Relaxed surfaces of TeZnLi4O6 (Fdd2)

Miller indices refer to the conventional cell with roughly a = 5.9 Å, b = 8.5 Å, c = 17.9 Å. A slab's termination, or an adsorbate's site, needn't be the most stable one. Unless it was free, the lattice is the bulk crystal's, which may come from another functional.

A (011) slab (24 Li, 36 O, 6 Te and 6 Zn atoms), relaxed in r2SCAN with the first 24 atoms held:
72
Lattice="5.879 0 0 0 9.864 0 0 0 25.4192" pbc="T T F"
O 4.405 0.228 10.973
O 2.943 5.16 10.973
Li 2.939 1.632 11.418
Li 4.409 6.564 11.418
Li 0 1.722 11.461
Li 1.47 6.654 11.461
O 1.552 3.125 12.127
O 4.327 3.12 12.137
O 3.022 8.052 12.137
O 5.797 8.057 12.127
Te 2.939 4.339 12.715
Li 0 4.381 12.735
Li 1.47 9.313 12.735
Te 4.409 9.271 12.715
O 3.046 0.644 13.329
O 5.773 0.661 13.294
O 1.576 5.593 13.294
O 4.303 5.576 13.329
Li 1.47 2.046 13.979
Zn 4.409 2.096 14.003
Li 0 6.978 13.979
Zn 2.939 7.028 14.003
O 2.936 3.496 14.446
O 4.413 8.428 14.446
O 1.505 2.302 7.262
O 5.844 7.234 7.262
Li 0.151 3.591 7.704
Li 1.318 8.523 7.704
Li 2.79 3.758 7.755
Li 4.558 8.69 7.755
O 4.517 4.893 8.325
O 2.832 9.825 8.325
O 0.07 0.068 8.365
O 1.4 5 8.365
Te 1.521 1.28 8.815
Te 5.827 6.212 8.815
Li 4.416 1.191 9.097
Li 2.932 6.123 9.097
O 2.892 2.495 9.537
O 4.457 7.427 9.537
O 0.105 2.483 9.562
O 1.365 7.415 9.562
Li 4.444 3.849 10.035
Li 2.904 8.781 10.035
Zn 1.4 3.949 10.142
Zn 0.069 8.881 10.142
O 1.479 0.441 10.634
O 5.87 5.373 10.634
O 5.806 3.323 14.924
O 1.543 8.255 14.924
Li 1.375 4.707 15.123
Li 0.095 9.639 15.123
Li 4.453 4.828 15.204
Li 2.896 9.76 15.204
O 1.329 1.266 15.94
O 0.141 6.198 15.94
O 4.372 1.36 16.095
O 2.977 6.292 16.095
Li 2.83 2.603 16.226
Li 4.518 7.535 16.226
Te 5.847 2.48 16.656
Te 1.502 7.412 16.656
O 1.419 3.67 17.137
O 0.051 8.602 17.137
O 4.607 3.868 17.335
O 2.741 8.8 17.335
Li 2.856 4.915 17.601
Li 4.493 9.847 17.601
Zn 1.348 0.199 17.725
Zn 0.121 5.131 17.725
O 0.039 1.459 18.279
O 1.43 6.391 18.279

A (010) slab (24 Li, 36 O, 6 Te and 6 Zn atoms), relaxed in r2SCAN:
72
Lattice="5.879 0 0 -2.9395 8.896 0 0 0 25.324" pbc="T T F"
O -0.264 5.864 7.098
O -0.147 3.173 7.219
Zn -1.566 7.501 7.249
O -2.869 8.864 7.185
Li 1.397 1.333 7.272
Li 4.601 1.327 7.251
O 3.021 3.142 7.277
Li 1.426 4.476 7.291
O 3 5.784 7.273
Li 1.615 7.597 7.29
Te 4.376 4.46 7.444
O 0.055 8.862 7.512
Li 0.021 0.023 9.18
O -1.472 4.467 9.317
O 1.587 1.369 9.409
Te 0.019 8.878 9.429
O 4.308 1.391 9.46
Li -0.002 2.848 9.506
Zn 2.904 2.938 9.458
Li -0.008 5.95 9.547
Li 2.902 6.072 9.49
O -1.346 7.512 9.456
O 1.406 7.527 9.464
O 1.457 4.429 9.642
O 0.012 8.888 11.363
Li 1.468 1.416 11.584
Li 4.421 1.516 11.583
O 0.085 3.092 11.586
O 2.861 3.099 11.563
Te 1.473 4.445 11.577
Li -1.472 4.494 11.571
O 0.111 5.828 11.603
O 2.832 5.831 11.559
Li -1.471 7.404 11.578
Zn 1.482 7.443 11.599
O -2.926 8.879 11.83
O 1.484 4.431 13.494
O 4.52 1.38 13.721
Zn 0.012 2.995 13.725
Li 2.939 2.956 13.746
Li 2.938 5.864 13.74
Li 0.011 5.964 13.741
O 1.555 7.54 13.738
Te -2.937 8.893 13.747
Li 2.938 0.046 13.753
O 1.363 1.383 13.765
O -1.549 7.547 13.761
O -1.457 4.44 13.961
O 2.927 8.877 15.682
Li 4.401 1.502 15.777
Li 1.432 1.624 15.834
Li 1.468 7.296 15.818
O -0.063 3.079 15.86
O 3.064 3.064 15.868
Te -1.451 4.431 15.895
O -0.101 5.839 15.864
O 3.057 5.817 15.915
Zn -1.505 7.386 15.866
O 2.937 0.019 16.007
Li 1.491 4.471 16.144
O -1.415 4.414 17.812
Te 2.906 0.012 17.88
Li 5.835 0.028 18.033
Li 0.145 3.149 18.034
O -1.389 7.59 18.047
O 1.53 1.336 18.051
Zn 2.843 3.053 18.075
O 1.54 4.416 18.139
Li 0.191 5.775 18.073
Li 2.867 5.781 18.052
O 1.323 7.621 18.105
O 4.145 1.416 18.226

A (103) slab (40 Li, 60 O, 10 Te and 10 Zn atoms), relaxed in r2SCAN with the first 24 atoms held:
120
Lattice="8.5227 0 0 0 12.5261 0 0 0 22.9102" pbc="T T F"
O 8.503 0.019 11.305
O 2.15 6.282 11.305
Li 4.261 2.077 11.425
O 4.467 4.181 11.447
O 8.317 4.186 11.441
Li 0 6.254 11.427
Li 6.392 8.34 11.425
O 2.336 10.449 11.441
O 6.187 10.444 11.447
Li 2.131 12.517 11.427
Li 6.392 0.061 11.497
Zn 0 2.116 11.464
O 6.398 2.257 11.488
Li 2.131 4.225 11.485
Te 6.392 4.192 11.452
O 6.372 6.132 11.456
Li 4.261 6.325 11.497
Zn 2.131 8.379 11.464
O 4.256 8.52 11.488
Li 0 10.488 11.485
Te 4.261 10.455 11.452
O 4.281 12.396 11.456
O 2.125 2.141 11.605
O 0.006 8.404 11.605
O 2.481 1.83 6.88
O 8.172 8.093 6.88
O 6.159 2.078 7.154
Li 1.91 4.122 7.234
O 8.464 4.177 7.226
Zn 8.486 6.072 7.196
O 4.495 8.341 7.154
Li 0.22 10.385 7.234
O 2.189 10.441 7.226
Zn 2.167 12.335 7.196
Li 6.451 0.003 7.297
O 4.393 0.09 7.335
Li 8.331 2.275 7.27
O 4.194 3.901 7.275
Li 6.524 4.158 7.3
Li 4.202 6.266 7.297
O 6.261 6.353 7.335
Li 2.323 8.538 7.27
O 6.46 10.164 7.275
Li 4.129 10.421 7.3
O 0.032 0.042 7.424
Te 4.296 1.999 7.393
O 2.099 6.305 7.424
Te 6.358 8.262 7.393
Li 8.514 4.121 9.211
Li 2.14 10.384 9.211
Te 0.044 0.012 9.343
O 6.631 0.016 9.337
O 4.174 2.05 9.275
Te 2.086 6.275 9.343
O 4.022 6.279 9.337
O 6.479 8.313 9.275
O 1.962 0.053 9.376
O 0.024 1.956 9.374
Li 6.44 2.054 9.414
Zn 4.248 4.238 9.359
O 2.13 4.331 9.402
Li 6.545 6.231 9.419
O 0.169 6.316 9.376
O 2.107 8.219 9.374
Li 4.214 8.317 9.414
Zn 6.405 10.501 9.359
O 0.001 10.595 9.402
Li 4.108 12.494 9.419
O 6.348 4.187 9.518
O 4.305 10.45 9.518
Li 2.103 2.132 9.593
Li 0.028 8.395 9.593
Li 4.222 4.173 13.438
O 6.372 4.219 13.399
Li 2.063 6.243 13.367
Li 6.431 10.436 13.438
O 4.281 10.482 13.399
Li 0.068 12.507 13.367
O 0.215 2.108 13.527
O 4.088 2.08 13.54
O 2.171 4.067 13.514
O 6.565 8.343 13.54
O 1.916 8.371 13.527
O 8.483 10.33 13.514
Zn 4.216 0.007 13.58
O 6.466 0.041 13.641
O 2.139 0.195 13.56
Te 2.139 2.136 13.554
Li 6.347 2.205 13.567
O 4.188 6.304 13.641
Zn 6.438 6.27 13.58
O 8.515 6.458 13.56
Te 8.514 8.399 13.554
Li 4.307 8.468 13.567
Li 0.012 4.244 13.697
Li 2.119 10.507 13.697
Te 6.502 0.083 15.52
O 2.191 2.131 15.475
Te 4.152 6.346 15.52
O 8.463 8.394 15.475
Li 4.277 2.131 15.625
Li 8.515 2.314 15.616
Li 0.222 6.253 15.626
Li 6.376 8.394 15.625
Li 2.139 8.577 15.616
Li 1.908 12.516 15.626
O 6.359 1.966 15.687
Zn 1.959 4.243 15.715
O 0.076 4.311 15.696
O 6.051 6.215 15.679
O 4.295 8.229 15.687
Zn 0.172 10.506 15.715
O 2.055 10.574 15.696
O 4.602 12.478 15.679
O 8.369 0.195 15.772
Li 6.743 4.291 15.766
O 2.284 6.458 15.772
Li 3.911 10.554 15.766
O 3.982 4.479 15.881
O 6.671 10.742 15.881

A (001) slab (16 Li, 24 O, 4 Te and 4 Zn atoms), relaxed in r2SCAN with the first 24 atoms held:
48
Lattice="5.1768 0 0 -1.8387 4.8393 0 0 0 30.6713" pbc="T T F"
Li 0 0 11.578
Zn 1.669 2.42 11.633
O 3.371 1.145 11.75
O -0.033 3.694 11.75
Te 2.588 0 13.099
O 1.001 1.09 13.087
Li -0.919 2.42 13.146
O 2.337 3.749 13.087
Li 0 0 14.545
O 3.347 1.134 14.48
O -0.008 3.706 14.48
Li 1.669 2.42 14.645
Li -0.919 2.42 16.026
Zn 2.588 0 16.081
O 0.792 1.139 16.198
O 2.546 3.701 16.198
Te 0 0 17.547
O 3.594 1.096 17.535
O -0.256 3.743 17.535
Li 1.669 2.42 17.593
O 0.79 1.111 18.928
O 2.548 3.728 18.928
Li -0.919 2.42 18.993
Li 2.588 0 19.093
Li 2.588 0 7.296
O 0.76 1.344 7.289
Zn -0.919 2.42 7.314
O 2.578 3.495 7.289
O 3.224 1.251 8.585
Te 1.669 2.42 8.625
O 0.115 3.588 8.585
Li 0 0 8.669
O 0.858 1.33 10.007
O 2.48 3.509 10.007
Li 2.588 0 10.15
Li -0.919 2.42 10.366
Zn 0 0 20.55
Li 1.669 2.42 20.516
O 3.501 1.294 20.604
O -0.163 3.545 20.604
O 0.688 1.313 21.982
Te -0.919 2.42 22.038
O 2.65 3.526 21.982
Li 2.588 0 22.096
Li 0 0 23.326
O 3.464 1.274 23.308
Li 1.669 2.42 23.266
O -0.126 3.565 23.308
